Relaxed structures: Ia-3 In2O3(100) on Fm-3m BaS(100)

1 cell of In2O3(100) on 5 of BaS(100), with [010] along [01-3]; the film is strained by −0.5% and −0.5% in the plane and +0.5% along its normal. The learned potential PET-MAD placed the film on the substrate, for up to three pairs of terminations. DFT then relaxed up to 6 Å on each side of the interface, with the rest of the substrate held and the rest of the film rigid, and the same atoms of each slab alone.

The interface (30 Ba, 64 In, 96 O and 30 S atoms), relaxed in r2SCAN+rVV10:
220
Lattice="4.517 9.034 0 -9.034 4.517 0 0 0 53.76" pbc="T T F"
Ba -2.255 2.259 7.208
S -9.032 4.519 7.214
S -4.515 4.519 7.214
S 0.002 4.519 7.214
Ba -6.772 6.776 7.208
Ba -2.255 6.776 7.208
Ba 2.262 6.776 7.208
S -4.515 9.036 7.214
S 0.002 9.036 7.214
Ba -2.255 11.293 7.208
S -2.257 2.264 10.34
Ba -9.03 4.521 10.348
Ba -4.513 4.521 10.348
Ba 0.004 4.521 10.348
S -6.774 6.781 10.34
S -2.257 6.781 10.34
S 2.26 6.781 10.34
Ba -4.513 9.038 10.348
Ba 0.004 9.038 10.348
S -2.257 11.298 10.34
S 0 0 13.556
Ba -2.259 2.259 13.556
S -4.517 4.517 13.556
S 0 4.517 13.556
Ba -6.775 6.776 13.556
Ba -2.259 6.776 13.556
Ba 2.259 6.776 13.556
S -4.517 9.034 13.556
S 0 9.034 13.556
Ba -2.258 11.293 13.556
Ba 0 0 16.75
S -2.259 2.259 16.75
Ba -4.517 4.517 16.75
Ba 0 4.517 16.75
S -6.775 6.776 16.75
S -2.259 6.776 16.75
S 2.259 6.776 16.75
Ba -4.517 9.034 16.75
Ba 0 9.034 16.75
S -2.258 11.293 16.75
S -0.028 4.468 19.789
Ba 2.175 6.721 19.846
S -4.5 9.035 19.818
S -4.536 4.557 19.913
S 0 9.007 19.859
Ba -2.251 2.341 20.021
Ba -6.786 6.793 20.005
Ba -2.163 11.343 19.967
Ba -2.268 6.685 20.052
S -4.526 13.501 20.184
Ba -4.727 9.428 22.736
S 1.447 5.95 22.89
Ba 0.214 8.78 22.881
S -2.327 2.325 23.203
S -2.16 11.136 23.235
Ba -8.764 4.716 23.335
S -6.429 6.861 23.471
S -2.61 7.351 23.559
O 2.589 8.567 24.194
Ba -4.264 4.371 24.396
Ba -0.158 4.067 24.794
In 2.239 6.797 25.175
In -2.215 9.278 25.17
In 1.78 10.064 25.492
In -5.363 7.7 25.574
O -0.227 8.992 25.782
O -5.379 9.898 25.775
O -0.892 1.782 26.347
O -2.107 4.886 26.256
O -4.929 5.755 26.373
O 0.733 5.996 26.394
O -2.534 10.924 26.443
O -3.723 2.545 26.618
O -3.52 8.218 26.63
O -7.051 7.519 26.818
O 2.198 8.343 26.856
In -3.113 6.282 27.496
In -1.967 3.306 27.636
In 0.282 7.789 27.576
In -4.108 10.114 27.609
In -0.877 11.001 27.707
In 3.751 9.314 27.832
In 1.597 4.759 27.853
In -6.38 5.785 27.861
O -1.544 7.277 28.593
O -4.797 11.951 28.638
O -5.758 3.836 28.669
O -0.098 3.877 28.701
O -8.073 5.35 29.032
O -5.619 9.342 28.973
O 0.091 9.519 28.954
O -1.746 1.676 29.088
O -2.692 4.766 29.086
O -4.833 6.515 29.073
O -2.545 10.389 29.15
O 1.069 6.411 29.178
In -0.84 5.603 29.88
In -3.023 12.355 29.884
In 0.007 2.392 30.248
In -4.458 4.661 30.237
In 2.907 6.615 30.217
In -1.624 8.813 30.189
In -5.287 7.903 30.576
In 1.416 10.123 30.574
O -3.543 3.098 31.34
O -7.205 7.072 31.34
O 1.946 8.145 31.341
O -3.428 8.684 31.341
O -6.221 3.918 31.427
O -0.428 4.204 31.426
O -1.169 7.039 31.427
O -4.412 11.84 31.426
O -1.25 1.534 31.789
O -4.577 6.172 31.789
O -6.056 9.588 31.788
O -0.349 9.708 31.789
In -1.928 3.363 32.77
In 1.308 4.187 32.77
In -6.446 5.621 32.77
In -2.906 7.056 32.77
In 0.331 7.88 32.77
In 3.566 8.704 32.77
In -4.188 10.138 32.77
In -0.648 11.572 32.77
O -8.314 5.069 33.752
O -2.607 5.191 33.752
O 1.008 6.051 33.752
O -2.318 10.689 33.752
O -3.427 2.522 34.114
O -6.671 7.324 34.114
O -3.963 8.436 34.115
O 1.83 8.72 34.116
O -0.312 3.627 34.2
O -5.685 4.167 34.2
O -1.285 7.616 34.2
O -4.946 11.591 34.2
In -0.8 5.622 34.981
In -3.058 12.397 34.982
In 0.633 2.084 35.321
In -3.884 4.344 35.32
In 2.285 6.9 35.322
In -2.233 9.159 35.322
In -5.316 7.88 35.662
In 1.457 10.139 35.661
O -1.169 1.908 36.444
O -4.829 5.887 36.444
O -0.43 9.331 36.443
O -5.801 9.874 36.443
O -7.944 4.78 36.53
O -2.153 5.065 36.529
O 0.554 6.177 36.529
O -2.687 10.98 36.529
O -3.798 2.812 36.891
O -7.124 7.449 36.892
O -3.508 8.31 36.892
O 2.199 8.43 36.892
In -1.929 3.363 37.873
In 1.611 4.797 37.873
In -6.445 5.622 37.873
In -3.209 6.446 37.873
In 0.33 7.879 37.873
In 3.869 9.315 37.873
In -4.187 10.139 37.873
In -0.95 10.963 37.873
O -5.768 3.792 38.855
O -0.059 3.914 38.855
O -1.538 7.328 38.855
O -4.865 11.967 38.855
O -1.704 1.661 39.218
O -4.946 6.462 39.219
O -5.686 9.297 39.217
O 0.105 9.582 39.217
O -2.688 4.815 39.303
O -8.06 5.357 39.303
O 1.09 6.426 39.303
O -2.571 10.403 39.303
In -0.819 5.6 40.088
In -3.035 12.399 40.077
In 0.03 2.381 40.411
In -4.492 4.668 40.444
In 2.917 6.598 40.392
In -1.672 8.836 40.393
In -5.21 7.926 40.749
In 1.422 10.152 40.741
O -7.151 7.145 41.414
O -3.602 3.067 41.542
O -1.271 6.989 41.616
O 1.915 8.155 41.625
O -3.407 8.788 41.562
O -4.385 11.794 41.557
O -6.212 3.977 41.681
O -0.47 4.158 41.736
O -5.999 9.64 41.918
O -1.311 1.515 41.971
O -4.531 6.199 42.009
O -0.386 9.644 41.993
In 1.422 4.249 42.829
In 3.661 8.65 42.797
In -6.423 5.79 42.949
In 0.246 7.777 42.874
In -0.83 11.461 42.915
In -1.993 3.257 42.99
In -2.958 7.284 43.099
In -4.291 10.168 43.216
O -8.335 5.183 43.686
O 1.014 6.028 43.81
O -2.615 5.256 43.943
O -2.482 11.055 44.069
O -3.621 2.516 44.243
O -4.216 8.387 44.249
O -6.921 7.462 44.261
O -5.193 11.784 44.333
O -1.176 7.604 44.444
O -5.933 4.647 44.763
In -0.705 5.644 44.828
O -0.772 3.565 44.922
In -4.034 4.325 45.057
In -3.385 12.599 45.142
In 0.629 2.051 45.358
O -8.348 4.976 46.57

The strained slab of Ia-3 In2O3(100) alone (64 In and 96 O atoms), relaxed in r2SCAN+rVV10:
160
Lattice="4.517 9.034 0 -9.034 4.517 0 0 0 35.84" pbc="T T F"
O 2.265 8.542 6.682
In 2.302 6.947 7.887
In 1.76 9.935 8.106
In -2.09 9.183 8.16
O -5.344 9.95 8.342
In -5.393 7.863 8.399
O -0.197 8.832 8.457
O -4.94 5.899 8.8
O -0.947 1.723 8.91
O -1.887 5.128 9.013
O 0.825 6.046 8.97
O -2.491 10.974 9.014
O -3.652 2.445 9.181
O -3.493 8.253 9.297
O -7.098 7.49 9.445
O 2.203 8.339 9.559
In -1.833 3.351 10.009
In -3.161 6.216 10.133
In 0.285 7.705 10.274
In -4.124 10.234 10.257
In -0.78 11.076 10.338
In 1.491 4.743 10.404
In -6.367 5.731 10.357
In 3.768 9.378 10.442
O -1.598 7.307 11.237
O -5.745 3.863 11.251
O -0.118 3.864 11.322
O -4.81 11.992 11.261
O -5.646 9.354 11.52
O -8.035 5.357 11.619
O -4.862 6.512 11.63
O 0.083 9.52 11.56
O -1.74 1.708 11.687
O -2.72 4.716 11.699
O -2.526 10.44 11.719
O 1.027 6.365 11.825
In -0.914 5.578 12.483
In -3.034 12.395 12.495
In -0.008 2.394 12.841
In -4.456 4.67 12.844
In 2.877 6.61 12.821
In -1.635 8.83 12.793
In -5.307 7.906 13.147
In 1.423 10.139 13.157
O -3.554 3.102 13.94
O -7.216 7.075 13.94
O 1.935 8.148 13.94
O -3.439 8.687 13.94
O -6.232 3.921 14.026
O -0.44 4.207 14.025
O -1.18 7.042 14.026
O -4.423 11.843 14.025
O -1.261 1.537 14.388
O -4.588 6.175 14.388
O -6.067 9.591 14.387
O -0.36 9.711 14.388
In -1.939 3.366 15.369
In 1.297 4.19 15.369
In -6.457 5.624 15.369
In -2.917 7.059 15.369
In 0.32 7.883 15.369
In 3.555 8.707 15.369
In -4.199 10.141 15.369
In -0.659 11.575 15.369
O -8.325 5.073 16.351
O -2.618 5.194 16.351
O 0.997 6.054 16.351
O -2.329 10.692 16.351
O -3.438 2.525 16.713
O -6.682 7.327 16.713
O -3.974 8.439 16.714
O 1.819 8.723 16.715
O -0.323 3.631 16.799
O -5.696 4.17 16.799
O -1.296 7.619 16.799
O -4.957 11.594 16.799
In -0.811 5.625 17.58
In -3.069 12.4 17.581
In 0.622 2.087 17.921
In -3.895 4.347 17.919
In 2.274 6.903 17.921
In -2.244 9.162 17.921
In -5.327 7.884 18.261
In 1.446 10.142 18.261
O -1.181 1.911 19.043
O -4.84 5.89 19.043
O -0.441 9.334 19.042
O -5.812 9.877 19.042
O -7.955 4.783 19.129
O -2.164 5.068 19.128
O 0.543 6.18 19.129
O -2.698 10.983 19.128
O -3.809 2.815 19.49
O -7.135 7.452 19.491
O -3.519 8.313 19.491
O 2.188 8.434 19.491
In -1.94 3.366 20.472
In 1.6 4.8 20.472
In -6.456 5.625 20.472
In -3.22 6.449 20.472
In 0.319 7.883 20.472
In 3.858 9.318 20.472
In -4.198 10.142 20.472
In -0.961 10.966 20.472
O -5.779 3.795 21.454
O -0.07 3.917 21.454
O -1.549 7.331 21.454
O -4.876 11.97 21.454
O -1.715 1.664 21.817
O -4.957 6.465 21.818
O -5.697 9.301 21.816
O 0.094 9.585 21.816
O -2.699 4.818 21.902
O -8.071 5.361 21.902
O 1.079 6.429 21.901
O -2.582 10.406 21.902
In -0.83 5.603 22.687
In -3.046 12.403 22.676
In 0.019 2.384 23.01
In -4.503 4.672 23.043
In 2.906 6.601 22.991
In -1.683 8.839 22.992
In -5.221 7.929 23.348
In 1.411 10.155 23.34
O -7.162 7.148 24.013
O -3.613 3.07 24.141
O -1.282 6.992 24.215
O 1.904 8.158 24.224
O -3.418 8.791 24.161
O -4.396 11.797 24.156
O -6.223 3.98 24.28
O -0.481 4.162 24.335
O -6.01 9.643 24.517
O -1.322 1.518 24.57
O -4.542 6.202 24.608
O -0.397 9.647 24.592
In 1.411 4.252 25.428
In 3.65 8.653 25.396
In -6.434 5.793 25.548
In 0.235 7.78 25.473
In -0.841 11.464 25.515
In -2.004 3.26 25.589
In -2.969 7.287 25.698
In -4.302 10.171 25.815
O -8.346 5.186 26.285
O 1.003 6.031 26.409
O -2.626 5.259 26.543
O -2.493 11.058 26.668
O -3.632 2.519 26.842
O -4.227 8.39 26.848
O -6.933 7.465 26.86
O -5.204 11.787 26.932
O -1.187 7.607 27.043
O -5.944 4.65 27.362
In -0.716 5.647 27.427
O -0.783 3.569 27.521
In -4.045 4.329 27.656
In -3.396 12.602 27.741
In 0.618 2.054 27.957
O -8.359 4.979 29.169

The interface (30 Ba, 64 In, 96 O and 30 S atoms), relaxed in r2SCAN+rVV10:
220
Lattice="4.517 9.034 0 -9.034 4.517 0 0 0 53.76" pbc="T T F"
Ba -2.255 2.259 7.022
S -9.032 4.519 7.028
S -4.515 4.519 7.028
S 0.002 4.519 7.028
Ba -6.772 6.776 7.022
Ba -2.255 6.776 7.022
Ba 2.262 6.776 7.022
S -4.515 9.036 7.028
S 0.002 9.036 7.028
Ba -2.255 11.293 7.022
S -2.257 2.264 10.154
Ba -9.03 4.521 10.162
Ba -4.513 4.521 10.162
Ba 0.004 4.521 10.162
S -6.774 6.781 10.154
S -2.257 6.781 10.154
S 2.26 6.781 10.154
Ba -4.513 9.038 10.162
Ba 0.004 9.038 10.162
S -2.257 11.298 10.154
S 0 0 13.37
Ba -2.259 2.259 13.37
S -4.517 4.517 13.37
S 0 4.517 13.37
Ba -6.775 6.776 13.37
Ba -2.259 6.776 13.37
Ba 2.259 6.776 13.37
S -4.517 9.034 13.37
S 0 9.034 13.37
Ba -2.258 11.293 13.37
Ba 0 0 16.564
S -2.259 2.259 16.564
Ba -4.517 4.517 16.564
Ba 0 4.517 16.564
S -6.775 6.776 16.564
S -2.259 6.776 16.564
S 2.259 6.776 16.564
Ba -4.517 9.034 16.564
Ba 0 9.034 16.564
S -2.258 11.293 16.564
Ba -2.338 2.211 19.646
S 0.013 9.013 19.617
S -4.552 4.531 19.651
S -4.508 13.516 19.744
Ba -6.763 6.801 19.784
Ba 2.236 6.761 19.793
Ba -2.198 6.925 19.754
S -4.555 9.01 19.756
S -0.044 4.53 19.857
Ba -2.263 11.195 19.904
Ba -4.039 4.892 22.59
S -2.381 2.15 22.663
Ba 4.283 9.108 22.75
Ba -0.106 4.26 22.959
S -1.812 7.464 23.116
S -6.854 6.607 23.211
S -2.947 11.187 23.198
S 2.238 6.656 23.319
Ba -4.616 8.681 24.304
O -5.032 3.67 24.446
O -2.134 4.728 24.547
Ba -0.113 10.049 24.479
In -6.948 3.476 25.246
In -1.213 6.398 25.321
In 2.632 7.131 25.615
In -3.855 4.659 25.83
O -4.392 12.659 26.229
O 0.694 6.171 26.363
O -4.567 6.873 26.376
O -1.416 8.085 26.533
O -2.133 10.81 26.505
O -3.392 2.694 26.65
O 1.982 8.706 26.83
O -5.598 10.034 26.752
O -5.803 4.381 26.954
O -2.296 5.401 27.151
In -3.849 10.831 27.728
In 1.66 5.014 27.844
In -6.002 6.215 27.837
In -2.972 7.269 27.814
In 0.255 7.952 27.823
In 3.77 9.26 27.825
In -0.641 11.561 27.858
In -2.038 3.529 28
O -7.856 5.462 28.732
O -0.207 4.271 28.79
O -3.655 9.023 28.831
O 0.035 9.776 28.872
O -6.651 7.936 29.034
O -1.414 1.776 29.138
O -4.41 6.327 29.244
O 1.353 6.604 29.196
O -4.937 12.155 29.151
O -3.73 3.436 29.294
O -1.334 7.413 29.308
O -2.281 11.371 29.286
In 0.492 2.599 29.996
In -1.805 9.394 30.049
In -7.734 3.887 30.353
In -0.383 5.86 30.375
In -4.881 8.121 30.369
In 1.28 10.651 30.39
In 2.727 7.129 30.728
In -4.064 4.882 30.759
O -5.945 4.059 31.497
O -2.172 5.674 31.496
O 2.227 9.117 31.497
O -5.83 9.645 31.496
O 0.091 4.023 31.582
O -8.208 5.707 31.582
O -3.156 8.829 31.582
O -0.444 9.937 31.582
O -3.318 3.161 31.945
O -4.799 6.57 31.944
O 0.907 6.691 31.945
O -4.507 12.074 31.943
In -0.67 0.348 32.925
In -5.188 2.608 32.925
In -1.647 4.04 32.926
In 1.588 4.865 32.926
In -6.47 5.691 32.926
In -2.929 7.125 32.926
In 0.612 8.558 32.926
In -4.212 10.208 32.926
O -1.351 2.175 33.907
O -6.767 7.557 33.908
O -1.06 7.678 33.908
O -2.541 11.086 33.907
O -5.415 4.311 34.272
O -2.703 5.421 34.269
O 2.35 8.541 34.27
O -5.949 10.224 34.27
O -0.031 4.601 34.355
O -8.087 5.13 34.356
O -3.687 8.576 34.356
O 0.087 10.191 34.355
In 0.459 2.607 35.137
In -1.799 9.382 35.137
In -2.627 1.324 35.477
In -7.144 3.583 35.477
In -0.971 6.149 35.476
In -5.489 8.406 35.477
In -4.057 4.865 35.817
In 2.718 7.124 35.818
O -3.571 2.87 36.599
O 0.831 6.318 36.599
O -4.548 6.859 36.6
O -4.431 12.45 36.599
O -0.897 2.053 36.684
O -7.22 7.679 36.685
O -1.433 7.965 36.685
O -2.168 10.799 36.685
O -5.868 4.433 37.048
O -2.248 5.298 37.046
O 1.976 8.828 37.047
O -5.577 9.936 37.048
In -0.67 0.349 38.029
In -5.188 2.607 38.029
In -1.953 3.433 38.029
In 1.588 4.866 38.028
In -6.163 6.299 38.029
In -2.929 7.124 38.028
In 0.306 7.949 38.029
In -3.905 10.816 38.029
O -0.282 4.311 39.01
O -7.835 5.42 39.01
O -3.61 8.95 39.01
O 0.009 9.816 39.01
O -3.691 3.448 39.373
O -4.425 6.282 39.373
O 1.36 6.57 39.374
O -4.961 12.196 39.372
O -1.429 1.801 39.459
O -1.311 7.388 39.459
O -6.688 7.932 39.458
O -2.29 11.377 39.458
In 0.459 2.608 40.198
In -1.8 9.383 40.227
In -3.204 1.608 40.586
In -7.761 3.892 40.569
In -0.356 5.839 40.569
In -4.912 8.124 40.586
In -4.058 4.866 40.943
In 2.718 7.124 40.891
O 0.154 4.054 41.684
O -8.274 5.676 41.684
O 2.251 9.087 41.663
O -5.849 9.679 41.664
O -3.188 8.881 41.805
O -0.413 9.886 41.807
O -5.964 4.097 41.855
O -2.154 5.639 41.856
O 0.897 6.682 42.106
O -4.497 12.084 42.106
O -3.369 3.194 42.197
O -4.747 6.54 42.196
In -1.467 3.917 43.043
In -6.649 5.818 43.039
In -2.891 7.21 43.071
In 0.7 8.487 43.118
In -4.296 10.28 43.121
In -0.706 11.558 43.069
In 1.534 4.971 43.222
In 3.9 9.277 43.225
O -1.386 2.085 43.905
O -6.739 7.647 43.91
O -1.078 7.754 43.993
O -2.52 11.02 43.996
O -0.108 4.517 44.498
O -8.009 5.221 44.496
O 2.255 8.548 44.473
O -5.857 10.218 44.471
O -3.637 8.339 44.839
O 0.036 10.434 44.839
In -1.798 9.386 44.992
In -2.468 1.283 45.544
In 0.461 2.608 45.508
In -5.652 8.451 45.545
O -1.14 2.077 46.756
O -6.97 7.644 46.758

The strained slab of Ia-3 In2O3(100) alone (64 In and 96 O atoms), relaxed in r2SCAN+rVV10:
160
Lattice="4.517 9.034 0 -9.034 4.517 0 0 0 35.84" pbc="T T F"
O -5.681 4.342 6.649
O -2.447 5.371 6.649
In -6.998 3.536 7.864
In -4.064 4.857 7.86
In -1.131 6.178 7.864
In 2.711 7.116 8.358
O 0.876 6.067 8.562
O -4.488 12.682 8.562
O -3.509 2.964 8.9
O -4.62 6.749 8.899
O -1.349 7.952 8.928
O -2.263 10.796 8.928
O 2.002 8.713 9.422
O -5.614 10.035 9.422
O -5.946 4.327 9.52
O -2.183 5.387 9.52
In -2.985 7.22 10.174
In -0.627 11.528 10.174
In 1.622 4.952 10.327
In 0.214 8.005 10.277
In 3.8 9.279 10.327
In -3.826 10.742 10.277
In -2.141 3.545 10.354
In -5.988 6.169 10.354
O -0.228 4.26 11.2
O -7.901 5.454 11.199
O -3.624 8.936 11.291
O 0.012 9.812 11.291
O -1.459 1.822 11.546
O -6.67 7.891 11.545
O 1.32 6.604 11.607
O -4.933 12.143 11.607
O -3.76 3.41 11.712
O -4.369 6.303 11.712
O -1.337 7.411 11.741
O -2.275 11.337 11.741
In 0.452 2.598 12.447
In -1.806 9.374 12.501
In -0.403 5.854 12.806
In -4.877 8.092 12.822
In 1.265 10.656 12.823
In -3.209 12.894 12.805
In -4.064 4.857 13.196
In 2.711 7.115 13.166
O -5.951 4.051 13.939
O -2.178 5.665 13.939
O 2.221 9.108 13.939
O -5.836 9.637 13.939
O 0.085 4.014 14.025
O -8.214 5.698 14.024
O -3.162 8.82 14.024
O -0.451 9.928 14.025
O -3.324 3.152 14.387
O -4.805 6.561 14.387
O 0.901 6.682 14.387
O -4.513 12.065 14.386
In -0.676 0.339 15.368
In -5.194 2.599 15.368
In -1.653 4.032 15.369
In 1.582 4.856 15.368
In -6.476 5.682 15.368
In -2.935 7.116 15.368
In 0.606 8.549 15.368
In -4.218 10.199 15.368
O -1.357 2.166 16.35
O -6.773 7.548 16.35
O -1.066 7.67 16.35
O -2.547 11.077 16.35
O -5.421 4.302 16.714
O -2.709 5.412 16.712
O 2.344 8.532 16.713
O -5.955 10.215 16.712
O -0.038 4.592 16.798
O -8.093 5.121 16.798
O -3.694 8.567 16.798
O 0.081 10.182 16.798
In 0.453 2.598 17.58
In -1.805 9.374 17.579
In -2.633 1.316 17.92
In -0.977 6.14 17.919
In -5.495 8.397 17.92
In -2.634 12.608 17.92
In -4.063 4.856 18.26
In 2.712 7.115 18.26
O -3.577 2.861 19.042
O 0.824 6.309 19.042
O -4.554 6.85 19.042
O -4.437 12.441 19.041
O -0.904 2.045 19.127
O -7.226 7.67 19.128
O -1.439 7.957 19.127
O -2.174 10.79 19.128
O -5.875 4.424 19.49
O -2.254 5.29 19.489
O 1.97 8.82 19.49
O -5.583 9.928 19.49
In -0.676 0.34 20.471
In -5.194 2.598 20.471
In -1.959 3.424 20.471
In 1.582 4.858 20.471
In -6.169 6.29 20.471
In -2.935 7.115 20.471
In 0.299 7.94 20.471
In -3.911 10.807 20.471
O -0.288 4.302 21.453
O -7.841 5.411 21.453
O -3.616 8.941 21.453
O 0.003 9.807 21.453
O -3.697 3.44 21.815
O -4.432 6.273 21.816
O 1.354 6.561 21.817
O -4.967 12.188 21.815
O -1.435 1.792 21.901
O -1.318 7.379 21.901
O -6.694 7.923 21.901
O -2.296 11.368 21.901
In 0.453 2.599 22.64
In -1.806 9.374 22.67
In -7.768 3.883 23.011
In -0.363 5.83 23.012
In -4.918 8.115 23.029
In 1.307 10.633 23.029
In 2.712 7.115 23.334
In -4.064 4.857 23.386
O 0.148 4.046 24.127
O -8.28 5.667 24.126
O 2.245 9.078 24.105
O -5.855 9.67 24.107
O -3.194 8.872 24.248
O -0.419 9.877 24.249
O -5.971 4.088 24.298
O -2.16 5.63 24.298
O 0.89 6.673 24.548
O -4.503 12.075 24.549
O -3.375 3.185 24.639
O -4.753 6.532 24.638
In -1.474 3.909 25.485
In -6.655 5.809 25.482
In -2.897 7.202 25.514
In -0.713 11.549 25.511
In 0.693 8.478 25.561
In -4.302 10.271 25.564
In 1.528 4.962 25.665
In 3.894 9.268 25.668
O -1.393 2.076 26.348
O -6.745 7.638 26.352
O -1.084 7.745 26.436
O -2.526 11.011 26.439
O -0.114 4.508 26.941
O -8.015 5.212 26.939
O 2.249 8.539 26.916
O -5.863 10.21 26.913
O -3.643 8.33 27.281
O 0.03 10.425 27.282
In -1.804 9.377 27.435
In -2.474 1.274 27.987
In 0.454 2.599 27.951
In -5.658 8.442 27.987
O -1.146 2.068 29.198
O -6.976 7.635 29.201
